Relaxed structures from a DFT study of atomic O adsorbed on bare Cu(100)

They can include metastable forms and reference structures, such as a clean host or a free molecule. Learned potentials proposed many of the starting structures, and made any amorphous part.

A slab (Cu64O), relaxed in rev-vdW-DF2 with the first 32 atoms held:
65
Lattice="10.204 0 0 0 10.204 0 0 0 22.2926" pbc="T T F"
Cu 1.276 1.276 5.067
Cu 3.826 1.276 5.067
Cu 6.378 1.276 5.067
Cu 8.928 1.276 5.067
Cu 1.276 3.826 5.067
Cu 3.826 3.826 5.067
Cu 6.378 3.826 5.067
Cu 8.928 3.826 5.067
Cu 1.276 6.378 5.067
Cu 3.826 6.378 5.067
Cu 6.378 6.378 5.067
Cu 8.928 6.378 5.067
Cu 1.276 8.928 5.067
Cu 3.826 8.928 5.067
Cu 6.378 8.928 5.067
Cu 8.928 8.928 5.067
Cu 0 0 6.87
Cu 2.551 0 6.87
Cu 5.102 0 6.87
Cu 7.653 0 6.87
Cu 0 2.551 6.87
Cu 2.551 2.551 6.87
Cu 5.102 2.551 6.87
Cu 7.653 2.551 6.87
Cu 0 5.102 6.87
Cu 2.551 5.102 6.87
Cu 5.102 5.102 6.87
Cu 7.653 5.102 6.87
Cu 0 7.653 6.87
Cu 2.551 7.653 6.87
Cu 5.102 7.653 6.87
Cu 7.653 7.653 6.87
Cu 6.378 1.276 8.617
Cu 1.276 1.276 8.678
Cu 3.836 1.276 8.696
Cu 8.92 1.276 8.695
Cu 1.277 3.836 8.675
Cu 3.84 3.814 8.711
Cu 6.378 3.818 8.696
Cu 8.917 3.815 8.711
Cu 1.275 6.378 8.694
Cu 3.817 6.378 8.675
Cu 6.378 6.378 8.678
Cu 8.938 6.378 8.675
Cu 1.276 8.918 8.674
Cu 3.838 8.94 8.711
Cu 6.378 8.938 8.695
Cu 8.916 8.941 8.711
Cu 0.016 2.559 10.44
Cu 2.539 2.558 10.441
Cu 5.096 5.115 10.441
Cu 7.661 5.116 10.44
Cu 5.094 7.637 10.44
Cu 7.66 7.641 10.44
Cu 0.014 10.197 10.44
Cu 2.538 10.197 10.44
Cu 5.08 2.575 10.518
Cu 7.679 2.576 10.514
Cu 0.003 5.105 10.453
Cu 2.549 5.104 10.453
Cu 0.001 7.652 10.453
Cu 2.547 7.65 10.453
Cu 5.078 10.178 10.515
Cu 7.678 10.181 10.517
O 6.379 1.275 11.277

A slab (Cu64O), relaxed in vdW-DF2 with the first 32 atoms held:
65
Lattice="10.6168 0 0 0 10.6168 0 0 0 23.1946" pbc="T T F"
Cu 1.327 1.327 5.271
Cu 3.981 1.327 5.271
Cu 6.636 1.327 5.271
Cu 9.289 1.327 5.271
Cu 1.327 3.981 5.271
Cu 3.981 3.981 5.271
Cu 6.636 3.981 5.271
Cu 9.289 3.981 5.271
Cu 1.327 6.636 5.271
Cu 3.981 6.636 5.271
Cu 6.636 6.636 5.271
Cu 9.289 6.636 5.271
Cu 1.327 9.289 5.271
Cu 3.981 9.289 5.271
Cu 6.636 9.289 5.271
Cu 9.289 9.289 5.271
Cu 0 0 7.148
Cu 2.655 0 7.148
Cu 5.308 0 7.148
Cu 7.963 0 7.148
Cu 0 2.655 7.148
Cu 2.655 2.655 7.148
Cu 5.308 2.655 7.148
Cu 7.963 2.655 7.148
Cu 0 5.308 7.148
Cu 2.655 5.308 7.148
Cu 5.308 5.308 7.148
Cu 7.963 5.308 7.148
Cu 0 7.963 7.148
Cu 2.655 7.963 7.148
Cu 5.308 7.963 7.148
Cu 7.963 7.963 7.148
Cu 6.636 1.327 8.927
Cu 1.327 1.327 9.026
Cu 3.991 1.327 9.046
Cu 9.28 1.327 9.045
Cu 1.328 3.993 9.018
Cu 6.636 3.972 9.046
Cu 1.326 6.636 9.038
Cu 3.969 6.636 9.018
Cu 6.636 6.636 9.026
Cu 9.301 6.636 9.018
Cu 1.327 9.278 9.017
Cu 6.636 9.3 9.045
Cu 3.999 3.965 9.066
Cu 9.274 3.966 9.066
Cu 3.997 9.306 9.066
Cu 9.273 9.307 9.066
Cu 0.017 2.668 10.85
Cu 7.976 5.323 10.85
Cu 5.295 7.946 10.85
Cu 7.975 7.949 10.85
Cu 0.015 10.604 10.85
Cu 2.64 10.604 10.85
Cu 2.642 2.667 10.851
Cu 5.27 2.695 10.941
Cu 8.005 2.696 10.937
Cu 0.007 5.316 10.861
Cu 2.649 5.314 10.861
Cu 5.297 5.322 10.851
Cu 0.005 7.958 10.861
Cu 2.647 7.956 10.861
Cu 5.268 10.574 10.938
Cu 8.004 10.577 10.94
O 6.637 1.326 11.608

A slab (Cu64O), relaxed in RPBE with the first 32 atoms held:
65
Lattice="10.3882 0 0 0 10.3882 0 0 0 22.6952" pbc="T T F"
Cu 1.299 1.299 5.158
Cu 3.895 1.299 5.158
Cu 6.493 1.299 5.158
Cu 9.089 1.299 5.158
Cu 1.299 3.895 5.158
Cu 3.895 3.895 5.158
Cu 6.493 3.895 5.158
Cu 9.089 3.895 5.158
Cu 1.299 6.493 5.158
Cu 3.895 6.493 5.158
Cu 6.493 6.493 5.158
Cu 9.089 6.493 5.158
Cu 1.299 9.089 5.158
Cu 3.895 9.089 5.158
Cu 6.493 9.089 5.158
Cu 9.089 9.089 5.158
Cu 0 0 6.994
Cu 2.598 0 6.994
Cu 5.194 0 6.994
Cu 7.792 0 6.994
Cu 0 2.598 6.994
Cu 2.598 2.598 6.994
Cu 5.194 2.598 6.994
Cu 7.792 2.598 6.994
Cu 0 5.194 6.994
Cu 2.598 5.194 6.994
Cu 5.194 5.194 6.994
Cu 7.792 5.194 6.994
Cu 0 7.792 6.994
Cu 2.598 7.792 6.994
Cu 5.194 7.792 6.994
Cu 7.792 7.792 6.994
Cu 1.299 1.299 8.833
Cu 3.906 1.299 8.85
Cu 6.493 1.299 8.759
Cu 9.08 1.299 8.849
Cu 1.3 3.905 8.829
Cu 6.493 3.886 8.85
Cu 1.298 6.493 8.847
Cu 3.885 6.493 8.829
Cu 6.493 6.493 8.833
Cu 9.099 6.493 8.829
Cu 1.299 9.08 8.828
Cu 6.493 9.1 8.849
Cu 3.913 3.88 8.869
Cu 9.075 3.881 8.869
Cu 3.911 9.105 8.869
Cu 9.074 9.106 8.869
Cu 0.014 2.605 10.614
Cu 2.587 2.604 10.615
Cu 0.004 5.198 10.628
Cu 2.595 5.197 10.628
Cu 5.188 5.205 10.615
Cu 7.799 5.206 10.614
Cu 0.002 7.79 10.628
Cu 2.593 7.788 10.628
Cu 5.186 7.777 10.614
Cu 7.798 7.78 10.614
Cu 0.012 10.381 10.614
Cu 2.585 10.381 10.614
Cu 5.181 2.612 10.698
Cu 7.808 2.613 10.694
Cu 5.178 10.37 10.695
Cu 7.807 10.374 10.697
O 6.494 1.298 11.489
